Relaxed structures from a DFT study of O at the coincidence interface of Ru(0001) with β-Si3N4(0001)

They can include metastable forms and reference structures, such as a clean host or a free molecule. Learned potentials proposed many of the starting structures, and made any amorphous part.

A periodic cell (N96ORu150Si72), relaxed in r2SCAN with the first 67 atoms held:
319
Lattice="13.5215 0 0 -6.7608 11.71 0 0 0 24.551" pbc="T T T"
Ru 2.24 0.791 0.638
Ru 4.955 5.45 0.638
Ru -3.128 5.488 0.618
Ru -0.438 5.472 0.638
Ru 6.314 7.772 0.618
Ru -3.189 10.163 0.618
Ru 4.944 0.763 0.735
Ru -0.457 0.888 0.662
Ru -1.814 3.144 0.735
Ru 6.22 3.066 0.662
Ru 9.002 3.11 0.68
Ru 7.588 5.405 0.707
Ru -1.715 7.775 0.707
Ru 0.995 7.759 0.662
Ru 3.627 7.806 0.735
Ru -0.434 10.147 0.68
Ru -5.877 10.243 0.707
Ru 4.95 10.166 0.68
Ru 7.614 0.785 0.839
Ru 10.392 0.82 0.839
Ru 3.578 3.05 0.823
Ru 0.849 3.183 0.823
Ru 2.329 5.48 0.823
Ru -4.508 7.808 0.788
Ru 2.273 10.108 0.839
N 11.282 1.07 21.818
N 2.063 1.39 21.819
N 6.953 1.432 21.818
N 4.525 4.998 21.819
N 0.169 5.326 21.819
N 8.827 5.316 21.804
N -2.257 8.893 21.804
N 2.044 9.211 21.818
N 6.948 9.215 21.804
Si 9.543 3.704 21.879
Si -1.563 5.524 21.944
Si 5.563 6.399 21.944
Si 5.194 9.401 21.879
Si -1.219 10.318 21.879
Si -4.003 11.5 21.944
N 4.497 0.027 22.009
Si 5.221 1.648 21.953
Si -1.186 2.462 21.953
N -2.228 3.9 22.009
Si 2.723 7.603 21.953
N 4.488 7.787 22.009
N 9.013 0.001 23.216
Si 10.805 0.17 23.215
Si 7.971 1.469 23.215
N 8.974 2.833 23.203
N 2.252 3.904 23.213
Si 8.375 6.158 23.232
N -4.508 7.808 23.184
Si -2.761 8.08 23.232
Si 7.904 9.185 23.232
Si 1.502 10.075 23.215
N -0.181 10.261 23.203
N 4.724 10.329 23.203
Si 1.597 2.174 23.281
Si 4.079 4.202 23.281
Si 1.082 5.337 23.281
N -0.166 2.264 23.372
N 4.882 2.631 23.372
N -2.109 6.414 23.38
N 6.606 6.427 23.38
N 2.041 6.818 23.372
N -4.501 10.583 23.38
Ru 10.346 3.924 2.734
Ru 4.992 8.604 2.733
Ru -1.8 10.905 2.738
Ru 0.921 1.544 2.777
Ru 3.602 1.512 2.804
Ru 6.296 1.573 2.786
Ru 11.742 1.581 2.785
Ru -0.487 3.941 2.805
Ru 2.259 3.906 2.817
Ru 4.974 3.929 2.777
Ru 7.656 3.894 2.76
Ru -1.819 6.237 2.84
Ru 0.884 6.247 2.777
Ru 9.019 6.204 2.754
Ru 3.664 6.265 2.804
Ru 6.32 6.273 2.838
Ru -3.11 8.61 2.755
Ru -0.426 8.588 2.761
Ru 2.266 8.568 2.783
Ru 7.631 8.615 2.754
Ru -4.48 10.919 2.839
Ru 6.307 10.949 2.76
Ru 9.001 1.586 2.859
Ru 0.904 10.906 2.861
Ru 3.642 10.942 2.858
Ru -0.442 0.787 4.92
Ru 2.261 0.78 4.905
Ru 4.969 0.776 4.928
Ru 7.66 0.786 4.924
Ru 10.382 0.8 4.924
Ru -1.803 3.126 4.93
Ru 0.9 3.12 4.92
Ru 3.629 3.119 4.92
Ru 6.321 3.126 4.921
Ru 9.028 3.15 4.918
Ru -0.442 5.473 4.904
Ru 2.266 5.481 4.919
Ru 4.976 5.467 4.905
Ru 7.677 5.463 4.902
Ru 10.367 5.458 4.916
Ru -4.498 7.809 4.899
Ru -1.787 7.816 4.897
Ru 0.913 7.807 4.918
Ru 3.625 7.819 4.927
Ru 6.318 7.822 4.916
Ru -0.459 10.146 4.909
Ru 2.276 10.142 4.923
Ru 4.988 10.139 4.917
Ru -5.858 10.153 4.9
Ru -3.132 10.151 4.91
Ru 2.272 3.909 7.038
Ru 9.039 6.271 7.043
Ru -3.152 8.594 7.022
Ru -0.43 8.602 7.049
Ru 7.696 8.583 7.04
Ru 0.92 1.574 7.085
Ru 3.629 1.587 7.085
Ru 6.33 1.592 7.068
Ru 9.043 1.576 7.078
Ru 11.762 1.562 7.084
Ru -0.417 3.894 7.087
Ru 4.974 3.905 7.084
Ru 7.689 3.91 7.063
Ru 10.395 3.898 7.064
Ru 0.929 6.246 7.08
Ru 3.609 6.243 7.083
Ru 6.337 6.247 7.076
Ru -1.782 6.26 7.071
Ru 2.265 8.585 7.055
Ru 4.967 8.592 7.064
Ru -4.49 10.931 7.076
Ru 0.924 10.945 7.07
Ru 3.633 10.934 7.071
Ru 6.33 10.931 7.055
Ru -1.779 10.953 7.062
Ru -3.148 5.476 9.142
Ru -0.405 5.459 9.149
Ru 6.347 7.82 9.146
Ru -1.8 7.862 9.14
Ru -3.126 10.135 9.148
Ru 7.649 10.101 9.148
Ru -0.401 0.752 9.238
Ru 2.269 0.809 9.151
Ru 7.702 0.818 9.193
Ru 10.411 0.786 9.192
Ru 4.984 0.862 9.214
Ru -1.718 3.093 9.21
Ru 9.043 3.132 9.198
Ru 6.351 3.173 9.237
Ru 2.252 5.482 9.25
Ru 4.961 5.458 9.158
Ru 7.747 5.467 9.153
Ru -4.479 7.815 9.232
Ru 0.907 7.8 9.206
Ru 3.575 7.78 9.191
Ru -0.417 10.169 9.171
Ru 2.288 10.159 9.178
Ru 4.985 10.158 9.19
Ru 0.922 3.097 9.259
Ru 3.657 3.147 9.251
Ru -1.82 6.29 11.108
Ru 6.372 6.269 11.114
Ru -4.494 10.883 11.104
Ru 9.092 1.541 11.248
Ru 10.523 3.924 11.216
Ru -0.469 8.418 11.228
Ru 4.925 8.482 11.211
Ru 3.612 10.948 11.238
Ru -1.908 11.069 11.184
Ru 1.117 11.065 11.214
Ru 11.765 1.438 11.28
Ru 0.987 1.521 11.348
Ru 3.601 1.659 11.343
Ru 6.465 1.653 11.28
Ru 2.28 3.902 11.251
Ru 7.716 4.011 11.33
Ru 9.065 6.197 11.31
Ru -3.081 8.631 11.31
Ru 7.62 8.602 11.308
Ru 2.175 8.662 11.254
Ru 6.41 10.859 11.32
Ru -0.319 3.897 11.392
Ru 4.986 3.995 11.354
Ru 0.835 6.222 11.361
Ru 3.564 6.165 11.372
O -0.344 10.195 12.258
N 2.053 1.403 13.227
N 4.486 5.027 13.218
N 0.126 5.297 13.225
N 8.648 5.29 13.223
N 6.98 9.381 13.222
N 11.272 1.225 13.318
N 6.786 1.398 13.325
Si 5.09 1.587 13.324
Si -1.243 2.621 13.333
Si 9.358 3.723 13.306
Si -1.611 5.611 13.293
Si 5.602 6.386 13.277
Si 2.829 7.559 13.329
N -2.3 8.842 13.323
N 2.081 9.1 13.326
Si 5.268 9.544 13.305
Si -4.104 11.473 13.287
N 11.117 3.992 13.356
N 4.605 7.886 13.351
N -2.304 11.611 13.35
Si -1.323 10.188 13.584
N 2.225 3.909 14.527
Si 10.729 0.259 14.622
Si 7.887 1.393 14.627
Si 1.534 2.304 14.624
Si 3.96 4.123 14.623
Si 1.176 5.306 14.623
Si 8.239 6.198 14.644
N 8.952 7.8 14.617
Si 7.957 9.251 14.645
Si 1.552 10.059 14.643
N 2.214 11.705 14.554
N -0.209 2.526 14.728
N 4.638 2.501 14.732
N 8.912 2.83 14.706
N 6.519 6.373 14.743
N 2.249 6.698 14.727
Si -2.826 7.985 14.691
N 4.715 10.37 14.706
N -2.079 6.409 14.759
N -0.209 10.232 14.848
N -4.554 10.662 14.751
N 4.485 0.002 16.141
N 11.239 1.059 16.112
N 1.994 1.438 16.099
N 6.946 1.431 16.119
Si 5.195 1.627 16.148
Si -1.234 2.477 16.145
Si 9.473 3.711 16.117
N 11.238 3.899 16.114
N 4.481 4.944 16.102
N 0.201 5.348 16.102
N 8.751 5.324 16.093
Si 5.508 6.383 16.145
Si 2.721 7.614 16.146
N 4.475 7.818 16.111
N -2.293 8.849 16.15
N 2.016 9.227 16.127
N 6.952 9.254 16.098
Si 5.196 9.441 16.118
Si -1.562 5.516 16.151
Si -1.239 10.27 16.231
Si -4.039 11.537 16.152
N 8.992 0.001 17.534
Si 10.75 0.197 17.539
Si 7.946 1.427 17.539
Si 1.517 2.291 17.541
N 2.231 3.906 17.525
Si 3.988 4.095 17.543
Si 1.19 5.334 17.54
Si 8.271 6.187 17.531
N 8.984 7.803 17.54
Si 7.948 9.236 17.533
N -0.242 2.461 17.581
N 4.719 2.486 17.588
N 8.979 2.864 17.555
N -2.04 6.378 17.594
N 6.51 6.36 17.576
N 2.221 6.768 17.585
Si -2.783 7.986 17.567
Si 1.529 10.091 17.555
N -0.232 10.261 17.623
N 4.721 10.295 17.558
N -4.547 10.68 17.584
N 4.488 0.001 19.044
N 11.273 1.036 18.981
N 2.002 1.424 18.982
N 6.966 1.453 18.985
Si 5.206 1.621 19.031
Si -1.222 2.475 19.029
Si 9.499 3.713 18.989
N 11.257 3.902 19.033
N 4.505 4.941 18.985
N 0.209 5.35 18.988
N 8.759 5.321 18.967
Si -1.551 5.516 19.03
Si 5.534 6.379 19.024
Si 2.737 7.613 19.029
N 4.494 7.804 19.03
N -2.259 8.841 18.994
N 2.01 9.224 18.99
N 6.966 9.255 18.974
Si 5.204 9.423 18.991
Si -1.232 10.283 19.034
Si -4.029 11.524 19.026
N 9.008 0.002 20.441
Si 10.77 0.182 20.41
Si 7.97 1.438 20.407
Si 1.532 2.287 20.419
N 9.012 2.866 20.421
N 2.246 3.904 20.443
Si 4.004 4.095 20.421
Si 1.203 5.331 20.418
Si 8.288 6.192 20.398
N 9.003 7.804 20.425
Si -2.766 7.987 20.412
Si 7.968 9.234 20.397
Si 1.527 10.095 20.414
N -0.231 10.282 20.438
N 4.725 10.275 20.423
N -0.223 2.462 20.469
N 4.729 2.487 20.475
N -2.04 6.379 20.474
N 6.532 6.373 20.465
N 2.234 6.762 20.473
N -4.522 10.666 20.47

A periodic cell (N96ORu149Si72), relaxed in r2SCAN with the first 67 atoms held:
318
Lattice="13.5215 0 0 -6.7608 11.71 0 0 0 24.551" pbc="T T T"
Ru 2.24 0.791 0.638
Ru 4.955 5.45 0.638
Ru -3.128 5.488 0.618
Ru -0.438 5.472 0.638
Ru 6.314 7.772 0.618
Ru -3.189 10.163 0.618
Ru 4.944 0.763 0.735
Ru -0.457 0.888 0.662
Ru -1.814 3.144 0.735
Ru 6.22 3.066 0.662
Ru 9.002 3.11 0.68
Ru 7.588 5.405 0.707
Ru -1.715 7.775 0.707
Ru 0.995 7.759 0.662
Ru 3.627 7.806 0.735
Ru -0.434 10.147 0.68
Ru -5.877 10.243 0.707
Ru 4.95 10.166 0.68
Ru 7.614 0.785 0.839
Ru 10.392 0.82 0.839
Ru 3.578 3.05 0.823
Ru 0.849 3.183 0.823
Ru 2.329 5.48 0.823
Ru -4.508 7.808 0.788
Ru 2.273 10.108 0.839
N 11.282 1.07 21.818
N 2.063 1.39 21.819
N 6.953 1.432 21.818
N 4.525 4.998 21.819
N 0.169 5.326 21.819
N 8.827 5.316 21.804
N -2.257 8.893 21.804
N 2.044 9.211 21.818
N 6.948 9.215 21.804
Si 9.543 3.704 21.879
Si -1.563 5.524 21.944
Si 5.563 6.399 21.944
Si 5.194 9.401 21.879
Si -1.219 10.318 21.879
Si -4.003 11.5 21.944
N 4.497 0.027 22.009
Si 5.221 1.648 21.953
Si -1.186 2.462 21.953
N -2.228 3.9 22.009
Si 2.723 7.603 21.953
N 4.488 7.787 22.009
N 9.013 0.001 23.216
Si 10.805 0.17 23.215
Si 7.971 1.469 23.215
N 8.974 2.833 23.203
N 2.252 3.904 23.213
Si 8.375 6.158 23.232
N -4.508 7.808 23.184
Si -2.761 8.08 23.232
Si 7.904 9.185 23.232
Si 1.502 10.075 23.215
N -0.181 10.261 23.203
N 4.724 10.329 23.203
Si 1.597 2.174 23.281
Si 4.079 4.202 23.281
Si 1.082 5.337 23.281
N -0.166 2.264 23.372
N 4.882 2.631 23.372
N -2.109 6.414 23.38
N 6.606 6.427 23.38
N 2.041 6.818 23.372
N -4.501 10.583 23.38
Ru 10.334 3.92 2.741
Ru 4.979 8.6 2.738
Ru -1.812 10.898 2.736
Ru 0.907 1.541 2.779
Ru 3.587 1.506 2.807
Ru 6.281 1.571 2.79
Ru 11.728 1.578 2.789
Ru -0.5 3.938 2.808
Ru 2.247 3.904 2.822
Ru 4.961 3.925 2.781
Ru 7.643 3.889 2.761
Ru -1.837 6.234 2.848
Ru 0.869 6.243 2.78
Ru 9 6.202 2.759
Ru 3.65 6.263 2.808
Ru -3.127 8.605 2.76
Ru -0.44 8.586 2.766
Ru 2.253 8.564 2.788
Ru 7.618 8.609 2.757
Ru -4.496 10.914 2.847
Ru 6.293 10.945 2.764
Ru 8.986 1.582 2.864
Ru 6.304 6.268 2.856
Ru 0.885 10.899 2.862
Ru 3.626 10.938 2.863
Ru 2.232 0.775 4.91
Ru 4.944 0.768 4.936
Ru 7.628 0.776 4.93
Ru 10.354 0.792 4.933
Ru 13.051 0.779 4.922
Ru 0.869 3.113 4.925
Ru 3.6 3.109 4.929
Ru 6.292 3.117 4.945
Ru 8.996 3.14 4.928
Ru 11.688 3.121 4.937
Ru -0.473 5.465 4.914
Ru 2.233 5.478 4.928
Ru 4.946 5.461 4.916
Ru 7.644 5.455 4.914
Ru 10.333 5.452 4.925
Ru -1.82 7.812 4.911
Ru 0.884 7.802 4.93
Ru 6.285 7.814 4.925
Ru 8.991 7.799 4.931
Ru -3.162 10.138 4.926
Ru -0.489 10.135 4.924
Ru 2.245 10.13 4.932
Ru 4.956 10.131 4.924
Ru 7.635 10.142 4.908
Ru 3.591 7.809 4.953
Ru 2.224 3.901 7.048
Ru 11.713 1.543 7.082
Ru 0.876 1.56 7.093
Ru 3.582 1.573 7.093
Ru 6.286 1.576 7.095
Ru 8.995 1.556 7.082
Ru -0.462 3.888 7.096
Ru 4.924 3.904 7.097
Ru 7.643 3.913 7.079
Ru 10.35 3.885 7.082
Ru -1.839 6.247 7.088
Ru 0.874 6.239 7.094
Ru 3.566 6.231 7.097
Ru 6.285 6.237 7.106
Ru 8.974 6.248 7.068
Ru -3.202 8.576 7.063
Ru -0.482 8.591 7.07
Ru 2.206 8.573 7.096
Ru 4.923 8.582 7.088
Ru 7.636 8.564 7.058
Ru -4.541 10.919 7.083
Ru -1.823 10.933 7.068
Ru 0.87 10.923 7.082
Ru 3.571 10.92 7.083
Ru 6.278 10.925 7.059
Ru 7.585 10.086 9.147
Ru 13.065 0.744 9.248
Ru 2.223 0.786 9.173
Ru 4.93 0.841 9.208
Ru 7.636 0.779 9.194
Ru 10.341 0.759 9.215
Ru 3.591 3.132 9.248
Ru 8.996 3.107 9.191
Ru 11.746 3.068 9.214
Ru 6.283 3.153 9.234
Ru -0.482 5.458 9.177
Ru 4.947 5.471 9.19
Ru 7.617 5.487 9.223
Ru 10.293 5.466 9.162
Ru 0.819 7.799 9.249
Ru 3.504 7.752 9.211
Ru 6.274 7.761 9.181
Ru -1.862 7.854 9.154
Ru -3.195 10.127 9.152
Ru -0.475 10.15 9.216
Ru 2.202 10.131 9.214
Ru 4.92 10.17 9.186
Ru 0.874 3.081 9.26
Ru 2.184 5.473 9.261
Ru 8.948 7.776 9.26
Ru -1.931 6.282 11.129
Ru -4.57 10.827 11.125
Ru 8.986 1.55 11.235
Ru 10.461 3.893 11.222
Ru 4.825 8.53 11.183
Ru 3.538 10.876 11.247
Ru -1.924 11.027 11.213
Ru 11.688 1.405 11.293
Ru 6.397 1.622 11.273
Ru -0.383 3.869 11.35
Ru 2.222 3.901 11.261
Ru 7.687 3.893 11.265
Ru 4.957 3.961 11.309
Ru 0.8 6.206 11.347
Ru -3.132 8.644 11.311
Ru -0.594 8.557 11.342
Ru 2.1 8.644 11.299
Ru 7.541 8.594 11.32
Ru 6.356 10.859 11.319
Ru 0.905 10.981 11.271
Ru 0.96 1.501 11.37
Ru 3.577 1.69 11.376
Ru 8.966 6.133 11.398
Ru 3.498 6.175 11.357
O 6.931 6.735 12.112
N 4.723 5.08 13.132
N 2.149 1.397 13.21
N 0.192 5.314 13.221
N -2.093 8.769 13.208
N 7.029 9.42 13.244
N 11.39 1.199 13.339
N 6.862 1.354 13.312
Si 5.15 1.535 13.324
Si -1.139 2.589 13.33
Si 9.447 3.708 13.34
N 8.761 5.264 13.299
Si -1.541 5.587 13.281
Si 5.811 6.456 13.263
Si 2.944 7.534 13.323
N 4.723 7.858 13.287
N 2.233 9.101 13.329
Si 5.328 9.537 13.308
Si -1.096 10.174 13.294
Si -4.018 11.449 13.272
N 11.212 3.958 13.354
N -2.222 11.556 13.351
N 2.349 3.936 14.447
Si 4.104 4.161 14.55
N 2.299 11.704 14.544
Si 10.81 0.252 14.628
Si 7.961 1.378 14.623
Si 1.647 2.321 14.605
Si 1.26 5.314 14.602
N -4.46 7.828 14.571
Si -2.704 7.981 14.627
Si 8.03 9.262 14.641
Si 1.649 10.058 14.623
N -0.102 2.539 14.727
N 4.732 2.513 14.698
N 8.988 2.811 14.725
Si 8.353 6.217 14.673
N -2.006 6.395 14.741
N 2.335 6.702 14.723
N -0.11 10.223 14.7
N 4.764 10.351 14.709
N -4.475 10.663 14.745
N 6.628 6.405 14.773
N 4.56 0.015 16.097
N 11.317 1.056 16.112
N 7.011 1.426 16.107
N 2.08 1.454 16.091
Si 5.264 1.637 16.128
Si -1.155 2.477 16.137
Si 9.542 3.709 16.131
N -2.212 3.895 16.108
N 4.567 4.95 16.068
N 0.276 5.346 16.081
N 8.833 5.331 16.119
Si -1.49 5.513 16.136
Si 5.586 6.393 16.145
Si 2.788 7.619 16.143
N 4.543 7.821 16.105
N -2.206 8.853 16.083
N 2.076 9.229 16.117
N 7.02 9.259 16.093
Si 5.261 9.44 16.118
Si -1.162 10.282 16.108
Si -3.962 11.545 16.14
N 9.045 0.003 17.525
Si 10.803 0.198 17.535
Si 7.997 1.427 17.538
Si 1.575 2.298 17.533
N 2.288 3.914 17.501
Si 4.045 4.102 17.511
Si 1.244 5.338 17.532
Si 8.328 6.197 17.544
N -4.477 7.814 17.518
Si -2.718 7.999 17.519
Si 8.004 9.246 17.529
Si 1.571 10.095 17.538
N -0.185 2.463 17.583
N 4.775 2.494 17.566
N 9.028 2.867 17.562
N -1.98 6.387 17.569
N 6.564 6.369 17.588
N 2.273 6.773 17.579
N -0.192 10.268 17.553
N 4.771 10.296 17.552
N -4.489 10.691 17.572
N 4.524 0.009 19.022
N 11.308 1.039 18.98
N 2.04 1.432 18.982
N 7 1.454 18.975
Si 5.24 1.627 19.017
Si -1.186 2.479 19.023
Si 9.533 3.718 18.997
N -2.23 3.908 19.027
N 4.539 4.943 18.97
N 8.797 5.329 18.98
N 0.245 5.352 18.973
Si -1.516 5.524 19.017
Si 5.566 6.382 19.022
Si 2.766 7.619 19.029
N 4.525 7.808 19.029
N -2.22 8.846 18.963
N 2.03 9.227 18.983
N 7.004 9.261 18.964
Si 5.24 9.425 18.988
Si -1.194 10.29 18.984
Si -3.992 11.53 19.022
N 9.022 0.003 20.438
Si 10.786 0.183 20.404
Si 7.983 1.438 20.409
Si 1.548 2.29 20.417
N 9.028 2.867 20.421
N 2.262 3.907 20.436
Si 4.021 4.098 20.408
Si 1.217 5.333 20.418
Si 8.304 6.199 20.402
N -4.499 7.811 20.418
Si -2.743 7.995 20.392
Si 7.984 9.238 20.399
Si 1.535 10.096 20.408
N -0.223 10.284 20.421
N 4.742 10.276 20.417
N -0.207 2.465 20.473
N 4.747 2.489 20.463
N -2.018 6.384 20.461
N 6.547 6.376 20.471
N 2.248 6.765 20.469
N -4.503 10.671 20.463

A periodic cell (N96ORu150Si72), relaxed in r2SCAN with the first 67 atoms held:
319
Lattice="13.5215 0 0 -6.7608 11.71 0 0 0 24.551" pbc="T T T"
Ru 2.24 0.791 0.638
Ru 4.955 5.45 0.638
Ru -3.128 5.488 0.618
Ru -0.438 5.472 0.638
Ru 6.314 7.772 0.618
Ru -3.189 10.163 0.618
Ru 4.944 0.763 0.735
Ru -0.457 0.888 0.662
Ru -1.814 3.144 0.735
Ru 6.22 3.066 0.662
Ru 9.002 3.11 0.68
Ru 7.588 5.405 0.707
Ru -1.715 7.775 0.707
Ru 0.995 7.759 0.662
Ru 3.627 7.806 0.735
Ru -0.434 10.147 0.68
Ru -5.877 10.243 0.707
Ru 4.95 10.166 0.68
Ru 7.614 0.785 0.839
Ru 10.392 0.82 0.839
Ru 3.578 3.05 0.823
Ru 0.849 3.183 0.823
Ru 2.329 5.48 0.823
Ru -4.508 7.808 0.788
Ru 2.273 10.108 0.839
N 11.282 1.07 21.818
N 2.063 1.39 21.819
N 6.953 1.432 21.818
N 4.525 4.998 21.819
N 0.169 5.326 21.819
N 8.827 5.316 21.804
N -2.257 8.893 21.804
N 2.044 9.211 21.818
N 6.948 9.215 21.804
Si 9.543 3.704 21.879
Si -1.563 5.524 21.944
Si 5.563 6.399 21.944
Si 5.194 9.401 21.879
Si -1.219 10.318 21.879
Si -4.003 11.5 21.944
N 4.497 0.027 22.009
Si 5.221 1.648 21.953
Si -1.186 2.462 21.953
N -2.228 3.9 22.009
Si 2.723 7.603 21.953
N 4.488 7.787 22.009
N 9.013 0.001 23.216
Si 10.805 0.17 23.215
Si 7.971 1.469 23.215
N 8.974 2.833 23.203
N 2.252 3.904 23.213
Si 8.375 6.158 23.232
N -4.508 7.808 23.184
Si -2.761 8.08 23.232
Si 7.904 9.185 23.232
Si 1.502 10.075 23.215
N -0.181 10.261 23.203
N 4.724 10.329 23.203
Si 1.597 2.174 23.281
Si 4.079 4.202 23.281
Si 1.082 5.337 23.281
N -0.166 2.264 23.372
N 4.882 2.631 23.372
N -2.109 6.414 23.38
N 6.606 6.427 23.38
N 2.041 6.818 23.372
N -4.501 10.583 23.38
Ru 10.34 3.921 2.736
Ru 4.986 8.604 2.735
Ru -1.803 10.9 2.735
Ru 0.915 1.543 2.777
Ru 3.598 1.51 2.806
Ru 6.29 1.57 2.787
Ru 11.736 1.579 2.787
Ru -0.493 3.939 2.806
Ru 2.254 3.905 2.818
Ru 4.968 3.926 2.778
Ru 7.651 3.891 2.761
Ru -1.826 6.237 2.841
Ru 0.88 6.246 2.778
Ru 9.012 6.202 2.762
Ru 3.657 6.266 2.807
Ru 6.314 6.271 2.84
Ru -3.115 8.609 2.761
Ru -0.431 8.589 2.762
Ru 2.259 8.568 2.785
Ru 7.625 8.614 2.761
Ru -4.487 10.916 2.841
Ru 6.301 10.947 2.762
Ru 8.995 1.583 2.863
Ru 0.895 10.903 2.862
Ru 3.634 10.941 2.862
Ru 2.25 0.781 4.904
Ru 4.962 0.773 4.932
Ru 7.646 0.779 4.933
Ru 10.37 0.796 4.932
Ru 13.066 0.784 4.924
Ru 0.887 3.118 4.923
Ru 3.616 3.116 4.924
Ru 6.31 3.12 4.925
Ru 9.014 3.144 4.922
Ru 11.707 3.122 4.933
Ru 10.356 5.45 4.921
Ru -0.451 5.469 4.904
Ru 2.254 5.48 4.924
Ru 4.96 5.463 4.906
Ru 7.666 5.454 4.905
Ru -4.509 7.807 4.9
Ru -1.797 7.819 4.904
Ru 0.903 7.808 4.925
Ru 3.608 7.818 4.932
Ru 6.3 7.822 4.921
Ru -3.139 10.149 4.921
Ru -0.47 10.141 4.923
Ru 2.262 10.137 4.932
Ru 4.974 10.137 4.923
Ru 7.647 10.152 4.905
Ru 2.255 3.907 7.042
Ru 9.021 6.258 7.04
Ru -3.166 8.588 7.039
Ru 7.67 8.58 7.04
Ru 0.899 1.571 7.086
Ru 3.611 1.583 7.087
Ru 6.314 1.584 7.089
Ru 9.021 1.565 7.088
Ru 11.737 1.554 7.09
Ru -0.436 3.893 7.088
Ru 4.955 3.898 7.084
Ru 7.672 3.904 7.068
Ru 10.374 3.889 7.072
Ru 0.911 6.248 7.086
Ru 3.589 6.243 7.086
Ru 6.316 6.241 7.056
Ru -1.796 6.255 7.055
Ru -0.453 8.598 7.067
Ru 2.238 8.582 7.088
Ru 4.941 8.593 7.072
Ru -4.512 10.933 7.056
Ru -1.791 10.946 7.071
Ru 0.9 10.935 7.085
Ru 3.606 10.929 7.087
Ru 6.306 10.925 7.066
Ru 2.249 0.816 9.144
Ru 4.932 5.446 9.144
Ru -0.42 5.454 9.145
Ru 10.356 5.463 9.147
Ru 6.311 7.819 9.148
Ru -3.147 10.142 9.148
Ru -0.428 0.752 9.243
Ru 4.962 0.85 9.21
Ru 7.665 0.793 9.214
Ru 10.375 0.775 9.215
Ru -1.746 3.087 9.209
Ru 9.015 3.113 9.207
Ru 6.324 3.159 9.245
Ru 7.725 5.451 9.152
Ru -4.507 7.809 9.182
Ru 0.865 7.806 9.244
Ru 3.544 7.778 9.21
Ru -1.822 7.867 9.151
Ru 2.242 10.147 9.214
Ru 7.619 10.104 9.15
Ru -0.443 10.156 9.204
Ru 4.948 10.155 9.205
Ru 0.899 3.095 9.26
Ru 3.633 3.136 9.261
Ru 2.228 5.483 9.261
Ru 6.32 6.242 11.095
Ru -1.799 6.257 11.095
Ru -4.517 10.928 11.095
Ru 10.494 3.912 11.227
Ru 4.902 8.479 11.229
Ru -1.868 11.036 11.227
Ru 11.722 1.426 11.284
Ru 9.036 1.506 11.264
Ru 6.429 1.634 11.283
Ru 2.254 3.905 11.255
Ru 7.67 3.997 11.327
Ru 9.043 6.117 11.312
Ru -0.533 8.553 11.322
Ru 7.536 8.63 11.312
Ru -3.055 8.678 11.313
Ru 2.134 8.658 11.285
Ru 3.547 10.942 11.263
Ru 6.387 10.878 11.322
Ru 0.941 10.979 11.261
Ru 0.964 1.512 11.356
Ru 3.556 1.646 11.38
Ru -0.349 3.91 11.382
Ru 4.972 3.984 11.354
Ru 0.831 6.223 11.355
Ru 3.559 6.159 11.379
O -4.506 7.808 12.262
N 2.097 1.393 13.223
N 4.51 5.025 13.223
N 0.157 5.297 13.222
N 11.317 1.209 13.322
N 6.819 1.392 13.321
Si 5.109 1.557 13.328
Si -1.206 2.607 13.328
Si 9.386 3.717 13.323
N 8.661 5.266 13.261
Si -1.576 5.593 13.286
Si 5.632 6.378 13.286
Si 2.861 7.55 13.327
N -2.129 8.773 13.261
N 2.151 9.115 13.322
N 6.991 9.387 13.261
Si 5.287 9.533 13.324
Si -1.15 10.174 13.324
Si -4.053 11.453 13.286
N 11.148 3.976 13.36
N 4.63 7.876 13.36
N -2.255 11.572 13.361
N 2.255 3.905 14.525
N 9.015 0.002 14.551
Si 10.765 0.259 14.629
Si 7.917 1.388 14.629
Si 1.57 2.296 14.622
Si 3.99 4.117 14.621
Si 1.203 5.301 14.621
Si 1.602 10.068 14.63
N -0.174 2.52 14.726
N 4.669 2.494 14.725
N 8.944 2.82 14.717
Si 8.285 6.201 14.672
N -2.045 6.392 14.749
N 6.558 6.384 14.75
N 2.268 6.701 14.725
N -4.507 7.808 14.712
Si -2.751 7.979 14.672
Si 7.988 9.244 14.672
N -0.151 10.241 14.717
N 4.73 10.364 14.717
N -4.511 10.648 14.749
N 4.519 0.005 16.115
N 11.27 1.058 16.116
N 2.024 1.432 16.099
N 6.972 1.427 16.116
Si 5.222 1.626 16.144
Si -1.204 2.474 16.144
Si 9.501 3.704 16.128
N 11.265 3.893 16.115
N 4.511 4.942 16.099
N 0.227 5.341 16.099
N 8.78 5.317 16.113
Si -1.535 5.508 16.147
Si 5.537 6.384 16.148
Si 2.743 7.614 16.144
N 4.499 7.817 16.115
N -2.233 8.85 16.113
N 2.041 9.23 16.117
N 6.975 9.257 16.113
Si 5.218 9.439 16.127
Si -1.196 10.281 16.128
Si -4.001 11.532 16.148
N 9.014 0.001 17.53
Si 10.77 0.197 17.541
Si 7.967 1.424 17.541
Si 1.54 2.288 17.54
N 2.253 3.905 17.523
Si 4.01 4.095 17.54
Si 1.21 5.331 17.54
Si 8.298 6.192 17.543
Si -2.749 7.995 17.543
Si 7.973 9.237 17.543
Si 1.545 10.093 17.541
N -0.219 2.46 17.583
N 4.741 2.486 17.582
N 8.999 2.861 17.562
N -2.017 6.381 17.581
N 6.533 6.364 17.582
N 2.238 6.768 17.582
N -4.507 7.808 17.552
N -0.215 10.269 17.562
N 4.737 10.295 17.562
N -4.517 10.679 17.582
N 4.505 0.004 19.031
N 11.287 1.037 18.983
N 2.018 1.424 18.984
N 6.98 1.452 18.983
Si 5.22 1.622 19.027
Si -1.208 2.477 19.027
Si 9.513 3.713 18.994
N -2.251 3.905 19.031
N 4.519 4.941 18.984
N 0.222 5.349 18.984
N 8.775 5.322 18.977
Si -1.538 5.519 19.025
Si 5.547 6.38 19.025
Si 2.747 7.615 19.027
N 4.505 7.805 19.031
N -2.236 8.844 18.977
N 2.014 9.225 18.983
N 6.981 9.258 18.976
Si 5.218 9.423 18.994
Si -1.211 10.288 18.994
Si -4.011 11.524 19.025
N 9.013 0.001 20.439
Si 10.776 0.182 20.409
Si 7.976 1.437 20.409
Si 1.539 2.287 20.419
N 9.018 2.865 20.423
N 2.253 3.905 20.442
Si 4.011 4.095 20.419
Si 1.209 5.332 20.419
Si 8.296 6.196 20.401
N -4.508 7.808 20.426
Si -2.753 7.992 20.401
Si 7.976 9.235 20.401
Si 1.529 10.094 20.409
N -0.229 10.283 20.423
N 4.73 10.275 20.423
N -0.216 2.463 20.471
N 4.736 2.487 20.471
N -2.03 6.382 20.468
N 6.539 6.375 20.468
N 2.239 6.763 20.471
N -4.512 10.667 20.468
